Relaxed structures from a DFT study of the (21-34) twin boundary in hcp Re

They can include metastable forms and reference structures, such as a clean host or a free molecule. Learned potentials proposed many of the starting structures, and made any amorphous part.

One form of the boundary (Re70), relaxed in r2SCAN:
70
Lattice="6.5371 0 0 -3.0456 6.4082 0 0 0 24.8818" pbc="T T T"
Re 2.609 3.966 0.039
Re 0.528 5.694 0.249
Re -2.185 5.988 0.754
Re 5.316 1.304 0.978
Re 2.609 1.614 1.482
Re 0.505 3.321 1.703
Re 4.353 3.578 2.164
Re 2.27 5.341 2.346
Re -0.47 5.637 2.795
Re 0.499 0.995 3.133
Re 4.457 1.189 3.554
Re 2.328 2.93 3.826
Re -0.436 3.273 4.316
Re 3.998 4.98 4.426
Re 1.248 5.158 4.807
Re 2.324 0.636 5.088
Re -0.264 0.941 5.869
Re 4.117 2.451 5.851
Re 2.621 4.235 6.812
Re -1.556 5.261 6.782
Re 0.979 6.233 7.061
Re -0.038 3.366 7.226
Re 1.901 1.703 7.625
Re 4.507 1.925 8.409
Re 3.382 6.367 8.502
Re 1.693 4.338 9.204
Re -0.416 6.084 9.166
Re 4.364 4.124 9.645
Re 0.063 2.357 9.863
Re 2.651 2.076 10.375
Re 4.76 0.336 10.644
Re 0.863 0.078 11.1
Re -0.074 4.701 11.335
Re 2.619 4.446 11.788
Re 4.727 2.737 11.988
Re 0.883 2.442 12.48
Re 2.964 0.715 12.69
Re 5.676 0.421 13.195
Re -1.824 5.104 13.419
Re 0.883 4.794 13.923
Re 2.986 3.087 14.144
Re -0.861 2.83 14.605
Re 1.222 1.067 14.787
Re 3.962 0.772 15.236
Re 2.993 5.413 15.574
Re -0.966 5.22 15.995
Re 1.164 3.478 16.267
Re 3.927 3.135 16.757
Re -0.507 1.428 16.867
Re 2.243 1.251 17.248
Re 1.168 5.772 17.529
Re -0.626 3.957 18.292
Re 3.755 5.467 18.31
Re 5.047 1.147 19.223
Re 0.87 2.174 19.253
Re 2.512 0.175 19.502
Re 3.529 3.042 19.667
Re 1.591 4.705 20.066
Re 0.109 0.041 20.943
Re -1.016 4.483 20.85
Re 3.908 0.324 21.607
Re 1.798 2.07 21.645
Re -0.872 2.284 22.086
Re 3.428 4.051 22.304
Re 0.84 4.332 22.816
Re -1.269 6.073 23.085
Re 2.628 6.33 23.541
Re 3.565 1.707 23.775
Re 0.873 1.962 24.229
Re -1.235 3.671 24.429

One form of the boundary (Re66), relaxed in r2SCAN:
66
Lattice="6.5371 0 0 -3.0456 6.4082 0 0 0 23.5001" pbc="T T T"
Re 1.335 4.417 0.074
Re -1.348 4.758 0.429
Re 6.062 0.109 0.802
Re 3.495 0.324 1.239
Re 1.381 2.112 1.567
Re 5.224 2.375 1.963
Re 3.148 4.128 2.153
Re 0.424 4.414 2.643
Re -1.674 6.106 2.856
Re 5.216 0.013 3.411
Re 3.151 1.718 3.566
Re 0.397 2.021 4.107
Re -1.657 3.74 4.299
Re 2.169 4.009 4.725
Re 0.053 5.778 5.006
Re -2.536 6.015 5.444
Re 4.873 1.346 5.742
Re 2.231 1.654 6.11
Re 0.01 3.417 6.482
Re 3.909 3.653 6.819
Re 1.873 5.389 6.942
Re -0.788 5.639 7.631
Re 0.199 1.093 7.656
Re 2.563 2.129 8.751
Re 4.419 0.544 8.943
Re 3.547 5.166 8.997
Re -1.296 3.081 9.094
Re 1.062 4.068 9.197
Re 0.228 1.275 10.265
Re -0.832 5.932 10.375
Re 1.857 5.692 11.12
Re 3.827 3.919 11.203
Re -0.034 3.686 11.608
Re 2.156 1.991 11.824
Re 4.84 1.651 12.179
Re -2.571 6.299 12.552
Re -0.004 6.084 12.99
Re 2.11 4.296 13.317
Re -1.732 4.033 13.713
Re 0.343 2.281 13.903
Re 3.067 1.995 14.393
Re 5.166 0.302 14.606
Re -1.725 6.395 15.161
Re 0.341 4.69 15.316
Re 3.095 4.387 15.857
Re 5.148 2.668 16.049
Re 1.323 2.399 16.475
Re 3.439 0.631 16.756
Re 6.028 0.393 17.194
Re -1.382 5.062 17.492
Re 1.261 4.754 17.86
Re 3.481 2.991 18.232
Re -0.417 2.756 18.569
Re 1.618 1.02 18.692
Re 4.279 0.769 19.381
Re 3.292 5.315 19.406
Re 0.928 4.279 20.501
Re -0.056 1.242 20.747
Re -0.928 5.865 20.693
Re 4.788 3.327 20.844
Re 2.429 2.34 20.947
Re 3.264 5.133 22.015
Re 4.323 0.476 22.125
Re 1.634 0.717 22.87
Re -0.335 2.489 22.953
Re 3.526 2.722 23.358

One form of the boundary (Re66), relaxed in r2SCAN:
66
Lattice="6.5371 0 0 -3.0456 6.4082 0 0 0 23.4998" pbc="T T T"
Re 1.594 6.107 0.029
Re 1.947 0.014 0.583
Re -0.118 1.719 0.738
Re 3.665 2.022 1.279
Re 1.611 3.741 1.471
Re -1.1 4.01 1.897
Re 3.321 5.779 2.178
Re 0.732 6.017 2.616
Re 1.604 1.348 2.915
Re 5.499 1.656 3.282
Re 3.278 3.418 3.654
Re 0.64 3.654 3.991
Re -1.395 5.39 4.114
Re 3.468 1.094 4.828
Re 2.481 5.64 4.803
Re -0.705 2.129 5.923
Re 1.151 0.543 6.116
Re 0.279 5.166 6.169
Re 1.973 3.081 6.266
Re 4.331 4.068 6.368
Re 3.497 1.274 7.437
Re 2.437 5.93 7.547
Re -1.411 5.69 8.292
Re 0.559 3.918 8.375
Re 3.235 3.685 8.78
Re 5.426 1.99 8.996
Re 1.572 1.649 9.352
Re 0.698 6.298 9.724
Re 3.265 6.083 10.162
Re -1.158 4.295 10.489
Re 1.537 4.032 10.885
Re 3.612 2.279 11.076
Re -0.201 1.993 11.565
Re 1.898 0.301 11.778
Re 1.544 6.394 12.333
Re 3.61 4.689 12.488
Re -0.173 4.386 13.029
Re 1.88 2.667 13.221
Re 4.592 2.398 13.647
Re 0.171 0.629 13.928
Re 2.76 0.392 14.366
Re 1.887 5.061 14.665
Re -2.007 4.752 15.032
Re 0.213 2.99 15.404
Re 2.851 2.754 15.741
Re 4.887 1.018 15.864
Re 1.011 0.768 16.553
Re 0.024 5.314 16.578
Re 4.196 4.279 17.673
Re 3.213 1.242 17.919
Re 2.34 5.865 17.866
Re 1.519 3.328 18.016
Re -0.84 2.341 18.118
Re -0.005 5.134 19.187
Re 1.054 0.478 19.297
Re 4.902 0.718 20.042
Re 2.933 2.49 20.125
Re 0.257 2.724 20.53
Re -1.934 4.418 20.746
Re 1.92 4.759 21.102
Re 2.793 0.111 21.474
Re 0.226 0.325 21.911
Re 4.649 2.113 22.239
Re 1.955 2.376 22.635
Re -0.121 4.129 22.825
Re 3.692 4.415 23.315

One form of the boundary (Re138), relaxed in r2SCAN:
138
Lattice="6.5371 0 0 0.4459 12.8165 0 0 0 24.6204" pbc="T T T"
Re 0.677 5.239 0.006
Re 4.523 5.548 0.514
Re 1.499 11.949 0.512
Re 5.484 0.868 0.717
Re 2.46 7.268 0.714
Re 2.777 1.159 1.24
Re 6.306 7.577 1.223
Re 0.706 2.863 1.4
Re 4.18 9.293 1.464
Re 4.512 3.163 1.896
Re 1.522 9.569 1.955
Re 2.423 4.879 2.123
Re 5.96 11.318 2.148
Re 6.221 5.201 2.591
Re 3.309 11.545 2.559
Re 0.695 0.504 2.833
Re 4.162 6.952 2.798
Re 4.606 0.767 3.281
Re 1.553 7.153 3.298
Re 2.457 2.481 3.604
Re 5.961 8.964 3.552
Re 6.343 2.834 3.912
Re 4.073 4.589 4.236
Re 3.295 9.226 4.211
Re 1.23 10.979 4.304
Re 1.382 4.811 4.639
Re 2.566 0.085 4.771
Re 5.878 6.651 4.793
Re 5.046 11.113 4.751
Re 6.5 0.521 5.434
Re 3.275 6.788 5.441
Re 4.394 2.287 5.48
Re 1.13 8.627 5.5
Re 2.088 1.559 6.769
Re 0.214 3.116 6.769
Re 2.8 4.136 6.769
Re 5.19 5.063 6.769
Re 1.016 6.308 6.769
Re 4.904 8.818 6.769
Re 3.079 10.524 6.769
Re 6.799 10.91 6.769
Re 4.707 12.716 6.769
Re 1.13 8.627 8.039
Re 6.5 0.521 8.105
Re 4.394 2.287 8.059
Re 3.275 6.788 8.098
Re 5.878 6.651 8.745
Re 2.566 0.085 8.768
Re 5.046 11.113 8.788
Re 1.382 4.811 8.899
Re 1.23 10.979 9.235
Re 4.073 4.589 9.303
Re 3.295 9.226 9.328
Re 6.343 2.834 9.626
Re 2.457 2.481 9.935
Re 5.961 8.964 9.987
Re 1.553 7.153 10.241
Re 4.606 0.767 10.258
Re 0.695 0.504 10.706
Re 4.162 6.952 10.741
Re 6.221 5.201 10.947
Re 3.309 11.545 10.979
Re 2.423 4.879 11.415
Re 5.96 11.318 11.391
Re 4.512 3.163 11.643
Re 1.522 9.569 11.584
Re 0.706 2.863 12.139
Re 4.18 9.293 12.075
Re 2.777 1.159 12.298
Re 6.306 7.577 12.316
Re 5.484 0.868 12.822
Re 2.46 7.268 12.824
Re 4.523 5.548 13.025
Re 1.499 11.949 13.027
Re 0.677 5.239 13.533
Re 4.206 11.657 13.55
Re 6.277 9.953 13.71
Re 2.803 3.523 13.774
Re 2.471 9.653 14.206
Re 5.461 3.247 14.265
Re 4.56 7.937 14.434
Re 1.023 1.499 14.458
Re 3.674 1.272 14.869
Re 0.762 7.615 14.901
Re 2.821 5.865 15.108
Re 6.288 12.312 15.143
Re 5.43 5.664 15.608
Re 2.377 12.05 15.591
Re 1.022 3.853 15.862
Re 4.526 10.335 15.914
Re 0.64 9.983 16.223
Re 3.688 3.59 16.521
Re 2.91 8.227 16.546
Re 5.753 1.837 16.614
Re 5.601 8.005 16.95
Re 1.937 1.704 17.061
Re 1.105 6.166 17.103
Re 4.417 12.731 17.081
Re 0.483 12.296 17.744
Re 5.853 4.19 17.81
Re 3.708 6.029 17.751
Re 2.588 10.529 17.79
Re 2.276 0.101 19.08
Re 0.184 1.906 19.08
Re 3.904 2.292 19.08
Re 2.079 3.999 19.08
Re 5.967 6.508 19.08
Re 1.793 7.753 19.08
Re 4.183 8.681 19.08
Re 6.769 9.701 19.08
Re 4.895 11.258 19.08
Re 5.853 4.19 20.349
Re 3.708 6.029 20.408
Re 2.588 10.529 20.369
Re 0.483 12.296 20.415
Re 1.937 1.704 21.098
Re 1.105 6.166 21.056
Re 4.417 12.731 21.078
Re 5.601 8.005 21.209
Re 5.753 1.837 21.545
Re 3.688 3.59 21.638
Re 2.91 8.227 21.613
Re 0.64 9.983 21.937
Re 4.526 10.335 22.245
Re 1.022 3.853 22.297
Re 5.43 5.664 22.551
Re 2.377 12.05 22.568
Re 6.288 12.312 23.016
Re 2.821 5.865 23.051
Re 3.674 1.272 23.29
Re 0.762 7.615 23.258
Re 1.023 1.499 23.701
Re 4.56 7.937 23.726
Re 5.461 3.247 23.894
Re 2.471 9.653 23.953
Re 2.803 3.523 24.385
Re 6.277 9.953 24.449
Re 4.206 11.657 24.609

One form of the boundary (Re74), relaxed in r2SCAN:
74
Lattice="6.5371 0 0 -3.0456 6.4082 0 0 0 26.2286" pbc="T T T"
Re 3.531 3.76 0.086
Re 1.429 5.481 0.281
Re -1.254 5.807 0.771
Re -0.303 1.131 1.026
Re 3.555 1.371 1.476
Re 1.455 3.084 1.707
Re -1.25 3.445 2.194
Re 3.189 5.14 2.408
Re 0.523 5.356 2.832
Re 1.457 0.706 3.131
Re 5.297 1.05 3.565
Re 3.215 2.753 3.79
Re 0.504 2.996 4.259
Re -1.58 4.746 4.659
Re 2.312 5.022 4.915
Re 3.24 0.324 5.012
Re 0.319 0.636 5.742
Re 4.927 2.592 6.189
Re 2.315 2.471 6.291
Re 0.478 4.262 6.608
Re 4.678 0.238 7.22
Re -0.987 6.282 7.377
Re 3.071 4.571 7.586
Re 0.534 1.984 8.303
Re -1.28 3.864 8.502
Re 3.32 1.991 8.752
Re 5.596 0.19 9.5
Re 0.918 4.597 9.535
Re -1.317 6.343 9.851
Re 3.462 4.253 10.403
Re -0.973 2.57 10.667
Re 1.62 2.333 10.923
Re 3.763 0.551 11.291
Re -0.008 0.26 11.898
Re -0.964 4.904 12.026
Re 1.669 4.686 12.399
Re 3.778 2.916 12.74
Re -0.04 2.648 13.2
Re 2.063 0.927 13.395
Re 4.746 0.601 13.885
Re 3.795 5.277 14.14
Re -0.063 5.037 14.591
Re 2.037 3.325 14.822
Re 4.742 2.963 15.308
Re 0.302 1.268 15.522
Re 2.969 1.052 15.946
Re 2.035 5.703 16.246
Re -1.805 5.359 16.679
Re 0.276 3.655 16.905
Re 2.987 3.413 17.373
Re 5.072 1.662 17.773
Re 1.179 1.386 18.029
Re 0.251 6.084 18.126
Re 3.172 5.772 18.856
Re -1.436 3.816 19.304
Re 1.176 3.937 19.406
Re 3.014 2.146 19.722
Re -1.187 6.171 20.334
Re 4.478 0.126 20.491
Re 0.42 1.838 20.7
Re 2.958 4.424 21.417
Re 4.771 2.544 21.616
Re 0.172 4.418 21.866
Re 2.573 1.811 22.649
Re -2.104 6.218 22.615
Re 4.808 0.066 22.965
Re 0.029 2.155 23.518
Re 4.464 3.839 23.781
Re 1.871 4.075 24.037
Re -0.272 5.857 24.406
Re 3.5 6.149 25.012
Re 4.456 1.504 25.14
Re 1.823 1.722 25.513
Re -0.287 3.492 25.854

The cleaved cell (Re70), relaxed in r2SCAN:
70
Lattice="6.5371 0 0 -3.0456 6.4082 0 0 0 37.8818" pbc="T T F"
Re -1.094 5.882 7.013
Re 1.453 5.716 7.382
Re 3.503 4.08 7.523
Re -0.431 3.671 8.025
Re 1.78 2.032 8.115
Re 4.315 1.659 8.472
Re 0.012 0.081 8.783
Re -0.411 6.068 9.393
Re 1.673 4.402 9.551
Re 4.316 4.138 9.977
Re -0.084 2.384 10.273
Re 2.587 2.087 10.633
Re 4.753 0.358 10.926
Re 0.86 0.066 11.392
Re -0.061 4.715 11.684
Re 2.608 4.451 12.119
Re 4.702 2.718 12.348
Re 0.862 2.44 12.807
Re 2.957 0.714 13.034
Re 5.655 0.419 13.522
Re -1.833 5.102 13.747
Re 0.861 4.8 14.246
Re 2.967 3.084 14.485
Re -0.879 2.829 14.933
Re 1.2 1.062 15.118
Re 3.934 0.772 15.557
Re 2.97 5.416 15.897
Re -0.99 5.223 16.318
Re 1.153 3.467 16.614
Re 3.91 3.132 17.084
Re -0.525 1.421 17.204
Re 2.218 1.243 17.577
Re 1.151 5.763 17.862
Re -0.641 3.952 18.622
Re 3.731 5.456 18.641
Re 5.031 1.143 19.555
Re 0.855 2.171 19.585
Re 2.496 0.173 19.832
Re 3.515 3.041 20
Re 1.572 4.701 20.401
Re -1.039 4.486 21.18
Re 0.094 0.037 21.272
Re 3.883 0.326 21.939
Re 1.775 2.075 21.977
Re -0.886 2.284 22.411
Re 3.41 4.045 22.651
Re 0.817 4.337 23.157
Re -1.283 6.076 23.413
Re 2.609 6.323 23.863
Re 3.548 1.704 24.114
Re 0.847 1.963 24.561
Re -1.268 3.678 24.762
Re 2.585 3.98 25.252
Re 0.503 5.695 25.479
Re -2.196 5.976 25.955
Re 5.325 1.296 26.164
Re 2.596 1.616 26.692
Re 0.49 3.317 26.919
Re 4.349 3.621 27.359
Re 2.232 5.325 27.643
Re -0.458 5.653 28.07
Re 0.49 0.936 28.302
Re 4.405 1.246 28.677
Re 2.28 2.932 29.097
Re -0.351 3.281 29.475
Re 4.005 4.88 29.672
Re 1.205 5.348 30.102
Re 2.32 0.637 30.352
Re 6.21 0.618 30.678
Re 4.246 2.395 30.869

The cleaved cell (Re70), relaxed in r2SCAN:
70
Lattice="6.5371 0 0 -3.0456 6.4082 0 0 0 37.8818" pbc="T T F"
Re -0.167 1.147 6.916
Re -1.241 5.773 7.101
Re 1.397 5.789 7.424
Re 3.322 4.087 7.685
Re -0.423 3.628 8.098
Re 1.773 2.021 8.308
Re 4.395 1.671 8.681
Re 3.479 6.396 9.102
Re -0.434 6.082 9.484
Re 1.658 4.389 9.715
Re 4.362 4.062 10.149
Re -0.075 2.364 10.41
Re 2.618 2.058 10.861
Re 4.727 0.354 11.108
Re 0.904 0.044 11.622
Re -0.07 4.728 11.831
Re 2.62 4.437 12.289
Re 4.708 2.72 12.535
Re 0.853 2.45 12.978
Re 2.95 0.712 13.217
Re 5.663 0.41 13.694
Re -1.831 5.087 13.934
Re 0.864 4.793 14.418
Re 2.959 3.084 14.648
Re -0.872 2.82 15.118
Re 1.199 1.06 15.283
Re 3.948 0.765 15.749
Re 2.97 5.411 16.078
Re -0.985 5.215 16.508
Re 1.155 3.464 16.783
Re 3.912 3.129 17.264
Re -0.517 1.415 17.385
Re 2.221 1.239 17.753
Re 1.151 5.759 18.042
Re -0.639 3.943 18.801
Re 3.737 5.459 18.816
Re 5.035 1.138 19.734
Re 0.861 2.167 19.766
Re 2.502 0.166 20.011
Re 3.515 3.032 20.169
Re 1.575 4.697 20.58
Re -1.045 4.482 21.354
Re 0.094 0.043 21.456
Re 3.887 0.32 22.122
Re 1.791 2.063 22.151
Re -0.89 2.288 22.606
Re 3.407 4.046 22.818
Re 0.818 4.334 23.326
Re -1.289 6.069 23.605
Re 2.615 6.33 24.051
Re 3.552 1.716 24.284
Re 0.857 1.966 24.723
Re -1.265 3.683 24.966
Re 2.586 3.976 25.433
Re 0.523 5.696 25.634
Re -2.201 6.008 26.162
Re 5.312 1.298 26.359
Re 2.606 1.604 26.862
Re 0.49 3.301 27.06
Re 4.334 3.639 27.582
Re 2.231 5.327 27.782
Re -0.388 5.607 28.16
Re 0.518 0.938 28.593
Re 4.433 1.245 28.903
Re 2.24 2.878 29.202
Re -0.494 3.283 29.659
Re 4.042 5.046 29.859
Re 1.345 5.079 30.214
Re 2.562 0.37 30.434
Re 3.898 2.723 30.965
